Relaxed point defects in GeMg9Zn3Se13 (R3)

Each is one defect in a periodic cell, named by the atoms that it adds and removes. Nearby atoms may have rearranged, and its site needn't be the most stable one. Unless it was free, the lattice is the bulk crystal's, which may come from another functional.

One Zn vacancy (Ge3Mg27Se39Zn8), relaxed in r2SCAN:
77
Lattice="0 0 10.323 7.5036 12.9967 10.323 -15.0073 0 10.323" pbc="T T T"
Zn 0.604 2.302 3.545
Se -6.337 0.438 6.048
Se 0.543 2.392 6.021
Mg -1.799 1.634 6.831
Mg 1.248 4.667 6.936
Mg 4.058 7.581 6.936
Se -1.774 1.76 9.392
Se -5.735 2.647 9.442
Se 1.167 4.744 9.49
Se -2.819 5.75 9.455
Se 3.963 7.691 9.476
Mg -8.089 1.908 10.242
Mg -5.173 5.006 10.223
Zn 1.734 7.019 10.227
Mg -4.049 0.885 10.324
Mg -1.139 4.03 10.388
Mg 4.546 10.086 10.352
Ge 7.436 12.978 10.442
Se 1.762 7.061 12.735
Se -2.269 8.02 12.74
Se -5.043 5.025 12.779
Se 0.565 11.068 12.826
Se -3.934 0.947 12.931
Se -8.072 2.014 12.856
Se -12.202 2.955 12.936
Se -1.05 3.95 12.99
Se 4.643 10.089 12.983
Se -14.985 -0.001 13.274
Mg -0.525 6.381 13.609
Mg 2.229 9.445 13.647
Mg -4.595 7.374 13.704
Mg -1.633 10.344 13.675
Mg -6.31 0.304 13.772
Mg -10.381 1.34 13.799
Mg -3.424 3.295 13.777
Ge -7.46 4.377 13.833
Zn 5.207 12.343 13.856
Se -11.462 5.259 16.313
Se -0.543 6.45 16.325
Se -4.722 7.278 16.312
Se 5.135 12.249 16.327
Se -10.345 1.382 16.377
Se -3.566 3.337 16.357
Se -8.632 8.23 16.351
Se 2.146 9.264 16.4
Se -1.615 10.191 16.422
Se -7.521 4.3 16.634
Mg -12.69 0.697 17.187
Mg -2.972 5.66 17.234
Zn -5.796 2.659 17.311
Zn -9.797 3.626 17.285
Zn -6.964 6.613 17.256
Ge -0.004 8.62 17.294
Mg -4.063 9.554 17.291
Mg 2.829 11.755 17.397
Mg -1.092 12.757 17.406
Se -9.859 3.641 19.749
Se -6.922 6.699 19.726
Se 0.022 8.696 19.66
Se -8.09 10.569 19.712
Se -12.717 0.64 19.768
Se -3.962 9.632 19.836
Se 2.764 11.616 19.866
Se -1.088 12.557 19.873
Mg -9.262 5.995 20.552
Zn -2.271 8.013 20.554
Mg -12.154 2.986 20.677
Mg -6.31 9.008 20.681
Mg -3.375 12.023 20.7
Se -9.288 6.063 23.118
Se -6.326 9.111 23.263
Se -3.529 11.971 23.327
Mg -11.569 5.324 24.029
Mg -8.646 8.364 24.093
Zn -5.755 11.354 24.192
Se -5.683 11.3 26.672
Mg -8.053 10.619 27.473
